Relaxed structures from a DFT study of interstitial H near the interface of amorphous ZrO2 on amorphous SiO2

They can include metastable forms and reference structures, such as a clean host or a free molecule. Learned potentials proposed many of the starting structures, and made any amorphous part.

A periodic cell (HO150Si35Zr40, net moment 1 μB), relaxed in r2SCAN:
226
Lattice="11 0 0 0 11 0 0 0 24.5741" pbc="T T T"
O 7.047 3.721 0.087
Zr 8.058 7.379 0.118
Si 8.009 2.404 0.201
Zr 3.296 10.791 0.24
O 0.771 8.727 0.514
O 1.23 3.304 0.554
O 7.046 1.282 0.934
Zr 4.339 7.606 0.915
O 9.32 2.832 1.092
Zr 10.628 4.668 1.181
O 6.257 8.015 1.234
O 1.607 0.314 1.279
Zr 10.794 10.382 1.32
O 9.049 8.755 1.398
O 8.728 5.885 1.505
Zr 7.266 10.11 1.49
O 3.982 0.897 1.89
O 3.371 9.265 1.945
O 9.042 0.17 2.026
Zr 2.251 2.165 2.102
O 0.64 5.946 2.324
O 4.183 3.38 2.52
O 3.458 6.707 2.509
Zr 5.681 1.974 2.737
O 0.22 1.579 2.982
O 7.397 3.047 3.008
O 0.216 9.168 3
O 5.846 10.806 2.958
Zr 9.273 1.938 3.15
Zr 7.877 5.032 3.209
O 9.828 4.179 3.258
Zr 1.689 7.707 3.265
O 7.534 9.119 3.31
O 1.647 3.6 3.449
Zr 9.355 8.295 3.433
Zr 3.733 10.484 3.553
Zr 3.946 5.057 3.722
O 5.946 5.491 3.689
O 2.582 1.067 3.976
O 8.191 0.622 4.406
Zr 0.373 5.071 4.399
O 8.356 6.663 4.378
O 10.937 7.178 4.492
O 2.732 8.818 4.578
O 5.375 1.716 4.679
O 2.203 6.038 4.666
Zr 6.72 10.094 4.896
Zr 1.142 2.049 5.045
O 9.995 2.377 5.248
O 4.72 10.194 5.274
O 3.859 3.874 5.397
O 9.227 9.122 5.351
O 7.621 4.416 5.519
O 6.182 8.169 5.536
O 0.288 0.195 5.637
O 4.479 6.291 5.678
Zr 6.536 6.199 5.788
O 1.249 3.924 5.894
Zr 9.22 0.396 6.136
O 10.169 5.356 6.117
Zr 4.163 8.389 6.247
Zr 9.829 7.367 6.323
Zr 4.46 2.18 6.419
O 2.407 1.609 6.706
Zr 9.064 3.659 6.665
Zr 2.772 5.179 6.692
O 7.317 10.666 6.768
O 8.054 6.793 7.165
O 0.494 8.109 7.217
Zr 0.94 10.156 7.182
O 8.396 1.852 7.266
O 2.852 9.704 7.414
O 4.888 0.546 7.637
O 3.195 7.029 7.6
O 5.927 2.873 7.689
O 9.922 10.372 7.809
O 3.424 3.679 8.028
O 5.125 8.751 8.018
O 0.044 3.026 8.146
O 1.249 5.53 8.113
O 5.835 5.756 8.192
Zr 6.777 0.972 8.345
O 8.815 4.236 8.614
H 7.898 9.415 8.629
Zr 1.851 2.244 8.651
O 1.053 0.37 8.789
Zr 1.656 7.428 8.912
Zr 7.801 6.039 9.085
Zr 3.986 10.371 9.097
Zr 5.117 3.993 9.368
Zr 10.848 4.636 9.367
O 9.812 6.522 9.37
Zr 4.89 7.371 9.457
O 3.41 1.338 9.662
O 8.441 1.079 9.767
O 3.173 8.517 9.787
O 0.414 8.915 9.782
O 6.018 10.486 9.766
Zr 10.17 10.738 9.825
O 6.932 7.593 9.965
O 3.779 5.782 10.057
O 6.003 2.213 10.181
O 6.881 4.63 10.327
O 1.409 3.544 10.435
O 1.077 6.247 10.618
Zr 8.004 2.896 10.695
O 9.111 9.284 10.893
O 9.851 3.753 11.042
Zr 10.419 7.634 11.092
Zr 7.072 9.383 11.118
O 10.908 0.957 11.153
O 4.026 3.656 11.189
O 5.11 8.346 11.449
O 3.84 10.593 11.459
Zr 4.219 1.675 11.588
Zr 2.606 5.073 11.62
Zr 0.246 2.63 12.071
O 8.934 6.611 12.065
O 7.333 10.887 12.34
Si 4.175 9.308 12.376
O 2.377 1.913 12.528
O 7.95 2.404 12.584
O 0.416 7.751 12.769
O 5.495 1.62 13.086
Si 7.051 1.202 13.223
O 1.01 4.354 13.194
O 3.487 5.92 13.194
O 7.256 8.212 13.16
O 2.931 8.677 13.197
Si 8.377 7.048 13.494
O 5.203 9.754 13.59
O 0.303 1.853 13.932
Si 1.849 1.427 14.013
O 2.024 10.861 14.179
Si 0.071 7.578 14.326
Si 6.162 8.683 14.319
O 7.694 5.864 14.352
O 9.637 4.169 14.469
O 9.464 7.788 14.454
Si 0.234 4.57 14.642
Si 4.322 6.058 14.564
O 5.358 7.324 14.605
Si 2.316 9.343 14.554
O 7.475 0.926 14.757
O 5.063 4.625 14.791
O 0.429 6.141 14.937
O 2.767 2.188 15.084
O 0.958 8.674 15.102
Si 8.389 4.771 15.335
O 7.04 9.395 15.48
O 3.391 9.283 15.76
O 7.214 3.807 15.934
O 3.473 6.304 15.944
Si 7.656 10.859 15.935
O 0.677 3.848 16.018
Si 5.596 3.916 16.153
O 4.935 2.461 16.451
O 9.197 10.897 16.459
Si 3.385 2.01 16.564
O 9.098 5.479 16.602
O 3.101 0.515 17.074
O 0.302 1.415 17.069
O 6.807 0.3 17.232
Si 3.358 9.944 17.232
Si 0.887 2.932 17.323
O 5.07 4.829 17.408
Si 4.215 6.221 17.392
O 2.492 2.919 17.569
O 5.345 7.358 17.628
Si 9.995 0.646 17.663
O 4.761 9.837 17.948
Si 8.933 5.725 18.18
O 2.351 9.105 18.176
Si 6.167 10.398 18.389
O 9.139 1.8 18.452
O 3.118 6.517 18.547
O 7.636 6.574 18.469
O 0.158 3.461 18.678
O 10.213 6.541 18.71
O 7.032 9.069 18.733
Si 6.451 7.556 18.793
O 10.346 10.557 18.811
O 8.71 4.335 18.962
Si 2.596 7.904 19.247
Si 9.684 3.1 19.27
O 5.979 0.291 19.7
O 1.213 7.608 19.957
Si 10.674 7.225 20.089
O 5.893 7.173 20.268
Si 9.871 10.194 20.32
O 3.626 8.407 20.41
O 9.861 8.585 20.448
O 8.397 10.753 20.673
Si 7.001 0.522 20.91
O 9.67 2.876 20.888
O 7.202 2.107 21.028
O 10.483 6.156 21.301
Si 4.71 7.583 21.295
O 10.898 10.91 21.355
Si 8.359 2.872 21.849
O 3.942 6.292 21.897
O 7.808 4.345 22.214
O 6.284 10.992 22.25
O 5.389 8.509 22.464
Si 0.417 0.353 22.812
O 0.989 1.888 22.795
O 1.056 7.514 22.795
O 5.198 4.233 22.881
Si 10.681 6.597 22.85
O 2.589 4.127 22.955
Si 3.871 5.155 23.066
O 1.707 10.298 23.134
Si 6.117 9.743 23.229
O 8.553 2.078 23.265
O 9.443 7.492 23.319
Si 6.685 4.643 23.357
Si 1.976 2.821 23.706
Si 1.591 8.697 23.724
O 6.762 6.181 23.762
O 10.78 5.373 23.915
O 10.415 0.062 24.018
O 7.506 9.369 23.975
O 3.178 8.646 24.064
O 3.116 1.815 24.282
O 3.905 5.93 24.48
O 5.266 10.244 24.54

A periodic cell (HO150Si35Zr40, net moment 1 μB), relaxed in r2SCAN:
226
Lattice="11 0 0 0 11 0 0 0 24.5741" pbc="T T T"
O 7.028 3.699 0.085
Zr 8.041 7.38 0.111
Si 8.002 2.389 0.195
Zr 3.282 10.792 0.221
O 1.208 3.299 0.547
O 0.762 8.703 0.536
O 7.046 1.267 0.935
Zr 4.328 7.602 0.902
O 9.313 2.825 1.082
Zr 10.603 4.662 1.169
O 6.245 8.025 1.242
O 1.594 0.301 1.287
Zr 10.782 10.372 1.333
O 9.018 8.733 1.429
O 8.713 5.848 1.452
Zr 7.259 10.108 1.508
O 3.962 0.906 1.872
O 3.374 9.267 1.92
O 9.041 0.164 2.053
Zr 2.228 2.168 2.097
O 0.615 5.957 2.325
O 4.167 3.371 2.508
O 3.431 6.706 2.491
Zr 5.67 1.976 2.725
O 5.819 10.819 2.943
O 0.22 1.595 2.98
O 7.394 3.031 2.997
O 0.199 9.159 3.015
Zr 9.275 1.939 3.171
O 9.81 4.191 3.246
Zr 7.85 5.021 3.154
Zr 1.639 7.673 3.221
O 1.647 3.619 3.446
O 7.527 9.178 3.363
Zr 9.326 8.309 3.483
Zr 3.709 10.496 3.517
O 5.92 5.477 3.636
Zr 3.915 5.047 3.704
O 2.577 1.081 3.972
O 8.293 6.662 4.317
O 8.2 0.633 4.448
Zr 0.352 5.064 4.416
O 10.91 7.167 4.516
O 2.723 8.805 4.54
O 5.418 1.698 4.682
O 2.181 6.05 4.659
Zr 6.673 10.185 4.915
Zr 1.146 2.063 5.06
O 10.004 2.418 5.24
O 4.66 10.229 5.267
O 3.852 3.863 5.386
O 9.257 9.092 5.404
O 7.585 4.427 5.497
O 6.12 8.211 5.497
O 0.276 0.217 5.633
O 4.469 6.287 5.619
Zr 6.543 6.234 5.723
O 1.259 3.94 5.901
O 10.151 5.36 6.133
Zr 4.084 8.374 6.117
Zr 9.212 0.359 6.193
Zr 4.478 2.176 6.421
Zr 9.883 7.379 6.394
Zr 9.023 3.667 6.637
O 2.404 1.597 6.715
Zr 2.801 5.185 6.689
O 7.311 10.627 6.809
O 8.032 6.828 7.128
O 0.578 8.149 7.215
Zr 1.011 10.211 7.167
O 8.438 1.854 7.282
O 2.914 9.678 7.4
O 3.313 7.05 7.626
O 4.889 0.592 7.672
O 5.888 2.941 7.69
H 6.144 9.155 7.757
O 9.991 10.338 7.829
O 5.25 8.805 7.918
O 3.404 3.7 8.044
O 1.279 5.592 8.062
O 0.071 3.032 8.159
O 5.824 5.79 8.207
Zr 6.815 1.087 8.463
O 8.828 4.265 8.59
Zr 1.868 2.271 8.686
O 1.14 0.355 8.8
Zr 1.71 7.463 8.899
Zr 7.798 6.064 9.06
Zr 3.994 10.484 9.125
Zr 10.871 4.668 9.333
O 9.834 6.573 9.268
Zr 5.125 4.002 9.391
Zr 4.895 7.364 9.492
O 3.413 1.392 9.726
O 3.258 8.58 9.738
O 6.035 10.439 9.739
O 8.493 0.921 9.808
O 0.483 8.904 9.826
Zr 10.227 10.735 9.844
O 6.934 7.665 9.871
O 3.793 5.829 10.105
O 5.941 2.203 10.252
O 6.883 4.656 10.299
O 1.425 3.584 10.442
Zr 8.048 2.906 10.542
O 1.092 6.249 10.563
O 9.124 9.258 10.841
O 9.883 3.816 10.995
O 10.992 0.994 11.132
Zr 10.432 7.608 11.051
Zr 7.097 9.396 11.127
O 4.028 3.71 11.238
O 5.121 8.338 11.467
O 3.907 10.635 11.476
Zr 4.256 1.729 11.665
Zr 2.591 5.089 11.668
O 8.876 6.605 11.944
Zr 0.211 2.67 12.07
Si 4.194 9.325 12.379
O 7.32 10.869 12.361
O 8.061 2.359 12.478
O 2.373 1.968 12.552
O 0.435 7.583 12.738
O 5.575 1.681 13.121
O 7.247 8.195 13.121
O 2.904 8.719 13.147
Si 7.136 1.24 13.194
O 1.003 4.378 13.227
O 3.473 5.946 13.246
Si 8.348 6.998 13.399
O 5.197 9.747 13.616
O 0.28 1.896 13.941
Si 1.823 1.457 14.014
O 7.664 5.801 14.236
O 1.981 10.885 14.154
Si 0.062 7.517 14.295
Si 6.188 8.682 14.309
O 9.451 7.705 14.364
O 9.647 4.194 14.548
Si 2.265 9.362 14.506
Si 4.337 6.071 14.601
O 5.388 7.326 14.625
O 7.578 0.95 14.729
Si 0.248 4.567 14.697
O 5.059 4.626 14.812
O 0.446 6.137 15.016
O 0.892 8.693 15.011
O 2.755 2.171 15.108
Si 8.355 4.811 15.327
O 7.102 9.402 15.432
O 3.317 9.267 15.727
O 7.22 3.807 15.929
Si 7.715 10.864 15.896
O 3.532 6.324 16.006
O 0.691 3.839 16.071
Si 5.605 3.891 16.155
O 4.962 2.425 16.421
O 9.248 10.865 16.446
Si 3.415 1.983 16.567
O 8.931 5.662 16.578
O 3.168 0.49 17.093
O 0.352 1.378 17.072
O 6.846 0.285 17.19
Si 3.383 9.911 17.201
Si 0.931 2.893 17.353
O 5.073 4.76 17.438
Si 4.304 6.2 17.436
O 2.536 2.888 17.589
O 5.527 7.242 17.635
Si 10.043 0.603 17.655
O 4.832 9.729 17.817
Si 8.963 5.732 18.183
O 2.396 9.112 18.199
Si 6.198 10.354 18.321
O 9.178 1.741 18.451
O 3.242 6.559 18.605
O 0.213 3.385 18.726
O 10.314 6.466 18.671
O 7.093 9.057 18.705
O 8.763 4.271 18.822
O 7.771 6.575 18.786
O 10.391 10.513 18.803
Si 6.533 7.543 18.863
Si 9.708 3.055 19.251
Si 2.639 7.922 19.279
O 5.968 0.237 19.639
O 1.25 7.577 19.953
Si 10.711 7.184 20.059
O 5.877 7.24 20.311
Si 9.875 10.151 20.299
O 9.88 8.54 20.407
O 3.614 8.457 20.477
O 8.393 10.709 20.627
Si 6.989 0.469 20.855
O 9.631 2.881 20.872
O 7.183 2.055 20.998
O 10.495 6.133 21.285
Si 4.691 7.6 21.339
O 10.867 10.876 21.365
Si 8.317 2.845 21.828
O 3.921 6.287 21.895
O 7.75 4.312 22.195
O 6.27 10.932 22.192
O 5.372 8.471 22.546
Si 0.381 0.337 22.817
O 0.945 1.876 22.794
Si 10.662 6.587 22.834
O 1.027 7.519 22.795
O 2.555 4.122 22.943
O 5.163 4.222 22.894
Si 3.837 5.149 23.063
O 1.676 10.292 23.148
Si 6.111 9.741 23.239
O 8.526 2.063 23.25
O 9.414 7.473 23.297
Si 6.655 4.625 23.36
Si 1.942 2.813 23.693
Si 1.568 8.689 23.734
O 6.745 6.16 23.777
O 10.77 5.369 23.905
O 10.387 0.042 24.031
O 7.503 9.381 23.989
O 3.157 8.643 24.057
O 3.085 1.807 24.259
O 3.868 5.926 24.476
O 5.255 10.274 24.529

A periodic cell (HO150Si35Zr40, charge +1), relaxed in r2SCAN:
226
Lattice="11 0 0 0 11 0 0 0 24.5741" pbc="T T T"
O 7.028 3.694 0.104
Zr 8.04 7.37 0.102
Si 8.003 2.383 0.202
Zr 3.278 10.772 0.227
O 0.777 8.679 0.54
O 1.205 3.292 0.552
O 7.048 1.257 0.945
Zr 4.335 7.585 0.897
O 9.312 2.816 1.097
Zr 10.608 4.652 1.162
O 6.248 8.016 1.249
O 1.59 0.283 1.305
Zr 10.78 10.346 1.314
O 9.022 8.726 1.42
O 8.719 5.845 1.461
Zr 7.253 10.09 1.496
O 3.966 0.886 1.879
O 3.36 9.245 1.927
O 9.047 0.148 2.055
Zr 2.236 2.157 2.088
O 0.618 5.947 2.326
O 4.178 3.354 2.507
O 3.436 6.689 2.493
Zr 5.675 1.958 2.722
O 0.225 1.603 3.002
O 7.393 3.019 3.01
O 0.195 9.147 3.012
O 5.817 10.799 2.951
Zr 7.857 5.007 3.147
Zr 9.271 1.923 3.16
Zr 1.641 7.667 3.204
O 9.812 4.177 3.259
O 7.519 9.146 3.349
O 1.67 3.619 3.445
Zr 9.326 8.294 3.463
Zr 3.703 10.479 3.517
O 5.924 5.458 3.647
Zr 3.909 5.032 3.692
O 2.584 1.073 3.979
O 8.294 6.647 4.329
O 8.178 0.609 4.44
Zr 0.356 5.057 4.405
O 10.903 7.156 4.508
O 2.716 8.787 4.544
O 5.409 1.686 4.687
O 2.182 6.039 4.665
Zr 6.67 10.144 4.896
Zr 1.14 2.047 5.044
O 9.991 2.368 5.252
O 4.66 10.204 5.266
O 3.855 3.854 5.391
O 9.238 9.097 5.391
O 7.586 4.406 5.516
O 6.115 8.191 5.504
O 4.466 6.272 5.625
O 0.288 0.189 5.651
Zr 6.539 6.211 5.704
O 1.253 3.919 5.899
O 10.148 5.34 6.131
Zr 4.073 8.353 6.11
Zr 9.223 0.342 6.152
Zr 4.465 2.169 6.4
Zr 9.858 7.358 6.366
Zr 9.026 3.645 6.641
O 2.41 1.589 6.716
Zr 2.789 5.174 6.678
O 7.295 10.594 6.824
O 8.021 6.808 7.131
O 8.385 1.82 7.247
O 0.542 8.124 7.219
Zr 0.982 10.182 7.2
O 2.894 9.665 7.417
O 3.284 7.035 7.617
O 4.896 0.549 7.652
O 5.925 2.876 7.685
H 6.137 9.097 7.759
O 9.949 10.357 7.832
O 5.235 8.774 7.926
O 3.424 3.685 8.035
O 1.273 5.56 8.086
O 0.06 3.022 8.155
O 5.815 5.75 8.227
Zr 6.796 1.007 8.364
O 8.812 4.236 8.596
Zr 1.864 2.264 8.66
O 1.103 0.368 8.816
Zr 1.693 7.444 8.899
Zr 7.799 6.043 9.059
Zr 3.997 10.441 9.12
Zr 10.856 4.648 9.34
O 9.822 6.544 9.296
Zr 5.126 3.985 9.372
Zr 4.888 7.331 9.499
O 3.43 1.364 9.694
O 3.249 8.549 9.741
O 6.065 10.429 9.72
O 8.465 1.101 9.757
O 0.461 8.921 9.797
Zr 10.193 10.754 9.833
O 6.927 7.642 9.88
O 3.783 5.799 10.094
O 6.024 2.211 10.178
O 6.89 4.641 10.328
O 1.411 3.559 10.437
O 1.083 6.254 10.588
Zr 8.023 2.916 10.699
O 9.084 9.275 10.794
O 9.86 3.791 11.027
Zr 10.424 7.629 11.054
O 10.917 0.974 11.165
O 4.034 3.672 11.206
Zr 7.072 9.363 11.159
O 5.114 8.307 11.466
O 3.906 10.597 11.451
Zr 4.218 1.7 11.638
Zr 2.589 5.07 11.658
O 8.897 6.633 11.992
Zr 0.232 2.652 12.081
O 7.355 10.902 12.317
Si 4.192 9.3 12.379
O 2.372 1.926 12.538
O 7.996 2.407 12.584
O 0.405 7.704 12.741
O 5.533 1.638 13.09
Si 7.09 1.209 13.223
O 1.025 4.362 13.202
O 3.482 5.926 13.213
O 7.256 8.207 13.155
O 2.922 8.696 13.172
Si 8.368 7.02 13.45
O 5.223 9.745 13.585
O 0.295 1.876 13.938
Si 1.837 1.437 14.025
O 2.006 10.868 14.158
O 7.686 5.821 14.282
Si 0.068 7.556 14.306
Si 6.173 8.674 14.333
O 9.458 7.741 14.416
O 9.655 4.176 14.472
Si 2.297 9.351 14.535
Si 4.327 6.052 14.584
O 5.368 7.317 14.611
O 7.511 0.909 14.748
Si 0.249 4.569 14.665
O 5.061 4.615 14.792
O 0.453 6.141 14.947
O 2.769 2.183 15.09
O 0.931 8.683 15.059
Si 8.383 4.771 15.315
O 7.064 9.386 15.478
O 3.369 9.277 15.737
O 7.221 3.793 15.912
Si 7.687 10.848 15.937
O 0.685 3.846 16.038
O 3.491 6.3 15.967
Si 5.605 3.898 16.15
O 4.947 2.439 16.438
O 9.228 10.882 16.452
Si 3.397 1.996 16.569
O 9.051 5.529 16.573
O 3.11 0.501 17.072
O 0.324 1.403 17.07
O 6.839 0.291 17.231
Si 3.367 9.928 17.216
Si 0.906 2.919 17.34
O 5.082 4.801 17.411
Si 4.24 6.202 17.413
O 2.512 2.91 17.575
O 5.385 7.322 17.642
Si 10.019 0.628 17.664
O 4.792 9.811 17.884
Si 8.946 5.72 18.166
O 2.376 9.089 18.174
Si 6.178 10.383 18.374
O 9.159 1.775 18.456
O 7.676 6.573 18.547
O 3.146 6.506 18.569
O 0.18 3.434 18.699
O 10.25 6.509 18.684
O 7.042 9.061 18.74
Si 6.472 7.545 18.82
O 10.364 10.534 18.808
O 8.728 4.309 18.908
Si 9.693 3.083 19.266
Si 2.609 7.894 19.255
O 5.967 0.274 19.684
O 1.22 7.6 19.956
Si 10.682 7.205 20.068
O 5.896 7.172 20.291
Si 9.864 10.167 20.308
O 3.628 8.404 20.426
O 9.853 8.557 20.427
O 8.392 10.737 20.655
Si 6.993 0.502 20.892
O 9.652 2.881 20.888
O 7.19 2.087 21.027
O 10.48 6.138 21.284
Si 4.706 7.57 21.308
O 10.882 10.875 21.361
Si 8.341 2.86 21.847
O 3.934 6.274 21.9
O 7.782 4.327 22.23
O 6.278 10.965 22.233
O 5.381 8.48 22.495
Si 0.391 0.327 22.813
O 0.959 1.863 22.801
Si 10.666 6.576 22.832
O 1.036 7.499 22.795
O 2.565 4.108 22.95
O 5.174 4.207 22.898
Si 3.849 5.134 23.064
Si 6.107 9.733 23.229
O 1.683 10.277 23.157
O 8.543 2.065 23.266
O 9.425 7.465 23.309
Si 6.66 4.618 23.374
Si 1.947 2.805 23.699
Si 1.579 8.668 23.731
O 6.729 6.155 23.795
O 10.771 5.354 23.903
O 10.392 0.028 24.024
O 7.496 9.364 23.986
O 3.168 8.626 24.055
O 3.079 1.801 24.295
O 3.874 5.909 24.481
O 5.25 10.243 24.534

A periodic cell (HO150Si35Zr40, charge +1), relaxed in r2SCAN:
226
Lattice="11 0 0 0 11 0 0 0 24.5741" pbc="T T T"
O 7.039 3.73 0.111
Zr 8.044 7.387 0.109
Si 7.998 2.408 0.201
Zr 3.284 10.8 0.195
O 0.742 8.724 0.521
O 1.23 3.291 0.552
O 7.028 1.289 0.935
Zr 4.334 7.611 0.884
O 9.312 2.831 1.096
Zr 10.637 4.66 1.151
O 1.609 0.293 1.277
O 6.248 8.026 1.26
Zr 10.779 10.389 1.341
O 8.994 8.747 1.438
O 8.738 5.879 1.486
Zr 7.244 10.1 1.485
O 3.958 0.906 1.869
O 3.339 9.243 1.922
O 9.012 0.164 2.05
Zr 2.226 2.143 2.095
O 0.671 5.899 2.314
O 4.184 3.38 2.546
O 3.475 6.712 2.502
Zr 5.672 1.975 2.713
O 5.815 10.825 2.892
O 0.211 1.523 2.965
O 7.382 3.048 3.017
O 0.182 9.147 3.004
Zr 9.283 1.946 3.147
Zr 7.899 5.027 3.156
Zr 1.664 7.688 3.238
O 9.822 4.17 3.258
O 7.487 9.158 3.393
O 1.621 3.544 3.469
Zr 9.32 8.302 3.47
Zr 3.682 10.455 3.503
Zr 3.98 5.087 3.71
O 5.983 5.467 3.713
O 2.58 1.05 3.976
O 8.199 0.669 4.427
Zr 0.397 5.027 4.391
O 8.315 6.638 4.394
O 10.916 7.126 4.46
O 2.666 8.805 4.57
O 5.438 1.595 4.7
O 2.222 6.014 4.666
Zr 6.677 10.308 4.838
Zr 1.161 2.012 5.073
O 4.695 10.091 5.191
O 10.034 2.355 5.251
O 3.978 3.924 5.422
O 9.31 9.105 5.378
O 7.606 4.359 5.617
O 4.544 6.425 5.593
O 0.32 0.165 5.715
Zr 6.58 6.089 5.812
O 6.35 8.275 5.821
O 1.302 3.905 5.903
O 10.19 5.31 6.109
Zr 9.251 0.343 6.153
Zr 9.874 7.319 6.323
Zr 4.094 8.399 6.26
Zr 4.496 2.18 6.424
O 2.458 1.626 6.705
Zr 9.121 3.608 6.711
Zr 2.786 5.164 6.689
H 6.717 8.563 6.678
O 7.318 10.644 6.759
O 8.081 6.785 7.164
O 0.525 8.036 7.228
O 8.435 1.805 7.277
Zr 0.901 10.09 7.266
O 2.841 9.701 7.433
O 4.913 0.524 7.619
O 3.2 7.003 7.591
O 5.957 2.85 7.701
O 9.872 10.316 7.845
O 3.455 3.67 8.028
O 5.12 8.741 8.011
O 0.042 3.026 8.126
O 1.283 5.484 8.135
O 5.859 5.739 8.146
Zr 6.802 0.967 8.357
Zr 1.866 2.242 8.648
O 8.819 4.213 8.641
O 1.003 0.401 8.795
Zr 1.683 7.381 8.948
Zr 7.822 6.036 9.09
Zr 4.034 10.354 9.104
Zr 5.126 3.975 9.37
Zr 10.857 4.614 9.387
O 9.834 6.5 9.359
Zr 4.906 7.346 9.459
O 3.413 1.309 9.649
O 0.44 8.906 9.749
O 6.092 10.444 9.739
O 8.464 1.104 9.777
O 3.199 8.5 9.78
O 6.948 7.612 9.913
Zr 10.152 10.765 9.851
O 3.779 5.772 10.047
O 6.011 2.2 10.181
O 6.872 4.644 10.33
O 1.412 3.51 10.431
O 1.08 6.227 10.642
Zr 8 2.911 10.718
O 9.077 9.263 10.808
O 9.86 3.736 11.058
Zr 10.42 7.643 11.074
O 10.909 0.911 11.223
O 4.034 3.642 11.181
Zr 7.064 9.355 11.171
O 5.117 8.299 11.445
O 3.89 10.564 11.432
Zr 4.213 1.659 11.594
Zr 2.613 5.048 11.642
O 8.935 6.621 12.044
Zr 0.25 2.61 12.095
O 7.381 10.892 12.332
Si 4.188 9.277 12.368
O 2.384 1.902 12.532
O 7.937 2.419 12.601
O 0.395 7.799 12.752
O 5.496 1.584 13.072
Si 7.059 1.193 13.227
O 1.038 4.339 13.19
O 3.506 5.907 13.191
O 7.267 8.197 13.172
O 2.938 8.669 13.189
Si 8.389 7.028 13.491
O 5.233 9.73 13.56
Si 1.869 1.425 14.03
O 0.322 1.851 13.956
O 2.055 10.858 14.172
O 7.706 5.834 14.331
Si 0.078 7.586 14.315
Si 6.171 8.668 14.336
O 9.661 4.161 14.457
O 9.47 7.767 14.456
Si 0.256 4.568 14.642
Si 4.333 6.04 14.572
O 5.367 7.31 14.612
Si 2.331 9.339 14.552
O 7.468 0.916 14.761
O 5.073 4.609 14.793
O 0.458 6.145 14.897
O 2.789 2.198 15.085
O 0.966 8.678 15.093
Si 8.405 4.753 15.328
O 7.043 9.391 15.489
O 3.411 9.273 15.75
O 7.227 3.796 15.934
O 3.471 6.287 15.94
Si 7.66 10.857 15.947
O 0.698 3.862 16.023
Si 5.609 3.908 16.162
O 4.944 2.455 16.467
O 9.202 10.906 16.461
Si 3.392 2.007 16.574
O 9.119 5.468 16.587
O 3.086 0.507 17.055
O 0.299 1.429 17.073
O 6.815 0.299 17.244
Si 3.359 9.939 17.224
Si 0.892 2.941 17.332
O 5.081 4.832 17.408
Si 4.204 6.211 17.395
O 2.497 2.915 17.578
O 5.309 7.369 17.642
Si 9.992 0.66 17.669
O 4.758 9.852 17.945
Si 8.928 5.737 18.16
O 2.353 9.088 18.158
O 7.617 6.579 18.406
Si 6.162 10.402 18.398
O 9.136 1.817 18.453
O 3.093 6.493 18.542
O 0.156 3.476 18.681
O 10.196 6.568 18.695
O 7.018 9.069 18.746
Si 6.44 7.554 18.786
O 10.336 10.572 18.82
O 8.707 4.356 18.96
Si 2.588 7.891 19.234
Si 9.678 3.119 19.269
O 5.962 0.301 19.705
O 1.203 7.621 19.953
Si 10.662 7.239 20.077
O 5.905 7.155 20.268
Si 9.848 10.202 20.322
O 3.631 8.389 20.391
O 9.845 8.593 20.452
O 8.375 10.762 20.674
Si 6.982 0.535 20.913
O 9.65 2.898 20.89
O 7.18 2.12 21.04
O 10.471 6.161 21.285
Si 4.712 7.569 21.279
O 10.862 10.914 21.373
Si 8.341 2.889 21.849
O 3.942 6.282 21.889
O 7.789 4.359 22.235
O 6.267 10.997 22.255
O 5.381 8.499 22.459
Si 0.379 0.36 22.823
O 0.95 1.894 22.799
Si 10.673 6.59 22.832
O 1.038 7.517 22.795
O 2.569 4.128 22.945
O 5.179 4.225 22.906
Si 3.852 5.153 23.06
O 1.673 10.305 23.144
Si 6.105 9.737 23.218
O 8.541 2.091 23.267
O 9.432 7.472 23.324
Si 6.664 4.646 23.377
Si 1.96 2.819 23.687
Si 1.561 8.701 23.727
O 6.724 6.183 23.799
O 10.785 5.361 23.894
O 10.392 0.07 24.046
O 3.153 8.654 24.048
O 7.494 9.366 23.973
O 3.103 1.803 24.241
O 3.869 5.934 24.474
O 5.25 10.221 24.538
